Relaxed structures: P42/mnm IrO2(100) on C2/c Lu2SiO5(20-1)

4 cells of IrO2(100) on 1 of Lu2SiO5(20-1), with [001] along [010]; the film is strained by +3.9% and −2.5% in the plane and +0.1% along its normal. The learned potential PET-MAD placed the film on the substrate, for up to three pairs of terminations. DFT then relaxed up to 6 Å on each side of the interface, with the rest of the substrate held and the rest of the film rigid, and the same atoms of each slab alone.

The interface (24 Ir, 24 Lu, 108 O and 12 Si atoms), relaxed in r2SCAN+rVV10:
168
Lattice="6.5639 0 0 -3.282 8.7169 0 0 0 48" pbc="T T F"
O 2.997 0.601 7.055
O 0.324 5.476 7.613
O 3.691 3.024 7.97
Lu -1.727 4.913 8.012
O -1.771 7.113 8.037
Si 2.694 1.709 8.151
Lu 0.307 7.59 8.229
O 2.414 8.329 8.504
O 1.18 2.218 8.573
Lu 5.479 1.732 9.062
O 3.083 5.723 9.06
Si 3.546 7.3 9.05
Lu 1.329 4.478 9.176
O 3.309 0.991 9.539
O -0.799 3.899 9.579
O 0.718 6.454 10.186
O -2.454 7.797 10.488
O 5.949 1.605 11.072
Lu 1.679 1.026 11.265
O 1.408 3.58 11.407
Lu -0.788 3.77 11.736
Si 0.562 6.829 11.738
O 3.778 4.668 11.862
O -0.062 8.3 11.993
O 3.245 2.142 12.398
Si 2.674 3.656 12.467
O -0.432 5.783 12.48
Lu -2.464 6.755 12.462
O 1.917 6.9 12.66
Lu 4.964 0.752 12.808
O 0.643 0.198 13.024
O -0.983 2.742 13.63
O 2.299 4.096 13.973
O 3.926 6.641 14.579
Lu 1.682 6.087 14.795
O 1.917 8.655 14.943
Lu 0.818 0.083 15.141
Si -0.608 3.183 15.136
O 2.813 1.014 15.28
O -0.038 4.699 15.264
O 0.469 2.159 15.79
O 0.038 7.191 15.805
Lu 2.464 3.09 15.929
Si 0.608 8.707 15.933
O 4.647 3.234 16.127
Lu -1.682 5.803 16.275
O 2.638 5.249 16.491
O -2.299 7.794 17.096
O 4.265 0.431 17.44
O 2.638 2.975 18.046
Lu 4.882 2.421 18.262
O 4.647 4.99 18.41
Lu 2.464 5.135 18.608
Si -2.674 8.234 18.603
O 0.038 1.033 18.731
O 0.469 6.066 18.747
O -0.038 3.526 19.272
O 2.813 7.21 19.256
Si -0.608 5.042 19.4
Lu 0.818 8.141 19.395
O -1.365 8.286 19.593
Lu 1.682 2.138 19.741
O 3.926 1.584 19.957
O 2.299 4.128 20.563
O -0.983 5.482 20.907
O 0.643 8.027 21.512
Lu -1.6 7.473 21.728
O 1.917 1.325 21.876
Lu 4.138 1.474 22.047
Si 2.682 4.566 22.089
O -0.428 2.448 22.237
O 3.198 6.107 22.162
O 3.217 8.677 22.615
O 3.811 3.564 22.695
Lu -0.758 4.459 22.825
Si 0.634 1.404 22.869
O 1.422 4.557 23.158
Lu 1.625 7.242 23.235
O -0.636 6.563 23.406
O 3.84 0.485 23.911
O 1.067 1.791 24.396
O 3.513 7.418 24.892
O -0.6 4.274 25.04
Lu 1.495 3.764 25.386
O 1.215 6.301 25.427
Lu -1.004 6.413 25.426
Si 3.71 0.856 25.478
O 5.24 1.233 25.816
O 3.404 4.965 25.789
Si 2.73 6.449 25.959
O -0.526 8.391 26.071
Lu 0.666 0.569 26.214
O 3.027 2.255 26.178
Lu 4.899 3.397 26.604
O 0.321 2.761 27.132
O 3.286 7.302 27.257
O -1.442 5.319 27.808
O 1.755 5.282 27.945
O 1.645 0.703 28.171
O 4.997 0.788 28.157
Ir 3.312 1.626 28.81
Ir 0.067 1.714 28.829
Ir 0.158 6.061 28.839
Ir 3.391 6.083 28.809
O 4.966 2.669 29.505
O 1.716 2.574 29.576
O -1.52 6.919 29.625
O 1.776 6.915 29.664
O 0.094 4.732 30.199
O 3.386 4.742 30.228
O 0.078 0.436 30.318
O 3.396 0.463 30.338
Ir 1.745 3.887 31.02
Ir 4.999 3.899 31.016
Ir -1.546 8.25 31.051
Ir 1.758 8.254 31.071
O 0.092 3.051 31.834
O 3.378 3.047 31.853
O 0.097 7.396 31.856
O 3.392 7.394 31.866
O 1.738 0.869 32.477
O 5.024 0.868 32.486
O -1.539 5.212 32.474
O 1.742 5.216 32.465
Ir 0.1 1.722 33.282
Ir 3.38 1.716 33.286
Ir 0.099 6.067 33.281
Ir 3.384 6.065 33.286
O 1.74 2.571 34.085
O 5.022 2.571 34.085
O -1.542 6.929 34.085
O 1.74 6.929 34.085
O 0.1 0.389 34.72
O 3.382 0.389 34.72
O 0.1 4.748 34.72
O 3.382 4.748 34.72
Ir 1.741 3.885 35.522
Ir 5.023 3.885 35.522
Ir -1.541 8.243 35.522
Ir 1.741 8.243 35.522
O 0.099 3.034 36.345
O 3.381 3.034 36.345
O 0.099 7.393 36.345
O 3.381 7.393 36.345
O 1.739 0.857 36.948
O 5.021 0.857 36.948
O -1.543 5.216 36.948
O 1.739 5.216 36.948
Ir 0.099 1.706 37.776
Ir 3.381 1.706 37.776
Ir 0.099 6.064 37.776
Ir 3.381 6.064 37.776
O 1.74 2.564 38.591
O 5.022 2.564 38.591
O -1.542 6.923 38.591
O 1.74 6.923 38.591
O 0.096 0.392 39.198
O 3.378 0.392 39.198
O 0.096 4.75 39.198
O 3.378 4.75 39.198
Ir 1.736 3.839 40.009
Ir 5.018 3.839 40.009
Ir -1.546 8.198 40.009
Ir 1.736 8.198 40.009
O 0.096 3.252 40.945
O 3.378 3.252 40.945
O 0.096 7.61 40.945
O 3.378 7.61 40.945

The slab of C2/c Lu2SiO5(20-1) alone (24 Lu, 60 O and 12 Si atoms), relaxed in r2SCAN+rVV10:
96
Lattice="6.5639 0 0 -3.282 8.7169 0 0 0 33.6" pbc="T T F"
O 2.997 0.601 6.586
O 0.324 5.476 7.144
O 3.691 3.024 7.501
Lu -1.727 4.913 7.543
O -1.771 7.113 7.568
Si 2.694 1.709 7.682
Lu 0.307 7.59 7.76
O 2.414 8.329 8.035
O 1.18 2.218 8.104
Lu 5.479 1.732 8.593
O 3.083 5.723 8.591
Si 3.546 7.3 8.581
Lu 1.329 4.478 8.707
O 3.309 0.991 9.069
O -0.799 3.899 9.11
O 0.718 6.454 9.717
O -2.454 7.797 10.019
O 5.949 1.605 10.603
Lu 1.679 1.026 10.796
O 1.408 3.58 10.938
Lu -0.788 3.77 11.267
Si 0.562 6.829 11.269
O 3.778 4.668 11.393
O -0.062 8.3 11.524
O 3.245 2.142 11.929
Si 2.674 3.656 11.998
O -0.432 5.783 12.011
Lu -2.464 6.755 11.993
O 1.917 6.9 12.191
Lu 4.964 0.752 12.339
O 0.643 0.198 12.555
O -0.983 2.742 13.161
O 2.299 4.096 13.504
O 3.926 6.641 14.11
Lu 1.682 6.087 14.326
O 1.917 8.655 14.474
Lu 0.818 0.083 14.672
Si -0.608 3.183 14.667
O 2.813 1.014 14.811
O -0.038 4.699 14.795
O 0.469 2.159 15.321
O 0.038 7.191 15.336
Lu 2.464 3.09 15.46
Si 0.608 8.707 15.464
O 4.647 3.234 15.658
Lu -1.682 5.803 15.806
O 2.638 5.249 16.022
O -2.299 7.794 16.627
O 4.265 0.431 16.971
O 2.638 2.975 17.577
Lu 4.882 2.421 17.793
O 4.647 4.99 17.941
Lu 2.464 5.135 18.139
Si -2.674 8.234 18.134
O 0.038 1.033 18.262
O 0.469 6.066 18.277
O -0.038 3.526 18.803
O 2.813 7.21 18.787
Si -0.608 5.042 18.931
Lu 0.818 8.141 18.926
O -1.365 8.286 19.124
Lu 1.682 2.138 19.272
O 3.926 1.584 19.488
O 2.299 4.128 20.094
O -0.983 5.482 20.437
O 0.643 8.027 21.043
Lu -1.6 7.473 21.259
O 1.917 1.325 21.407
Lu 4.123 1.436 21.587
O -0.448 2.442 21.612
Si 2.682 4.554 21.612
O 3.259 6.071 21.709
O 3.209 8.629 22.051
O 3.79 3.529 22.196
Si 0.557 1.384 22.318
Lu -0.8 4.45 22.305
O 1.395 4.62 22.654
Lu 1.674 7.195 22.78
O -0.605 6.612 22.965
O 4.097 0.417 23.548
O 0.719 1.745 23.881
O -0.791 4.331 24.452
O 3.324 7.267 24.485
Lu 1.316 3.737 24.836
Lu -1.083 6.489 24.944
Si 3.543 0.923 24.986
O 3.068 2.504 25.003
O 1.2 6.002 25.41
O -0.869 8.604 25.539
Lu 0.313 0.639 25.809
Si 2.71 6.523 25.855
O 4.816 1.121 25.968
Lu 4.841 3.314 25.996
O 3.725 5.215 26.026
O 0.307 2.752 26.383
O 2.998 7.629 26.961

The strained slab of P42/mnm IrO2(100) alone (24 Ir and 48 O atoms), relaxed in r2SCAN+rVV10:
72
Lattice="6.5639 0 0 -3.282 8.7169 0 0 0 26.88" pbc="T T F"
O 1.806 1.054 6.961
O 5.088 1.055 6.962
O -1.477 5.413 6.961
O 1.806 5.413 6.962
Ir 0.165 1.734 7.851
Ir 3.447 1.734 7.851
Ir 0.165 6.092 7.851
Ir 3.447 6.093 7.851
O 1.806 2.631 8.654
O 5.088 2.63 8.654
O -1.477 6.989 8.654
O 1.805 6.989 8.654
O 0.164 0.46 9.281
O 3.446 0.459 9.281
O 0.163 4.818 9.281
O 3.445 4.818 9.281
Ir -1.477 3.947 10.077
Ir 1.805 3.947 10.077
Ir -1.477 8.305 10.077
Ir 1.806 8.305 10.077
O 0.165 3.108 10.9
O 3.447 3.108 10.9
O 0.165 7.467 10.9
O 3.448 7.467 10.9
O 1.806 0.931 11.508
O 5.088 0.931 11.508
O -1.476 5.289 11.508
O 1.806 5.289 11.508
Ir 0.164 1.775 12.325
Ir 3.446 1.775 12.325
Ir 0.165 6.134 12.325
Ir 3.446 6.133 12.326
O 1.805 2.632 13.126
O 5.087 2.632 13.126
O -1.477 6.991 13.126
O 1.805 6.991 13.126
O 0.165 0.451 13.761
O 3.447 0.451 13.761
O 0.164 4.809 13.761
O 3.447 4.809 13.761
Ir -1.477 3.946 14.563
Ir 1.805 3.946 14.563
Ir -1.477 8.305 14.563
Ir 1.805 8.305 14.563
O 0.163 3.095 15.386
O 3.445 3.095 15.386
O 0.163 7.454 15.386
O 3.445 7.454 15.386
O 1.804 0.919 15.989
O 5.085 0.919 15.989
O -1.479 5.277 15.989
O 1.804 5.277 15.989
Ir 0.164 1.767 16.817
Ir 3.446 1.767 16.817
Ir 0.164 6.125 16.817
Ir 3.446 6.125 16.817
O 1.804 2.626 17.632
O 5.086 2.626 17.632
O -1.478 6.984 17.632
O 1.804 6.984 17.632
O 0.16 0.453 18.239
O 3.442 0.453 18.239
O 0.16 4.811 18.239
O 3.442 4.811 18.239
Ir 1.801 3.901 19.05
Ir 5.082 3.901 19.05
Ir -1.482 8.259 19.05
Ir 1.8 8.259 19.05
O 0.161 3.313 19.986
O 3.442 3.313 19.986
O 0.161 7.672 19.986
O 3.443 7.672 19.986
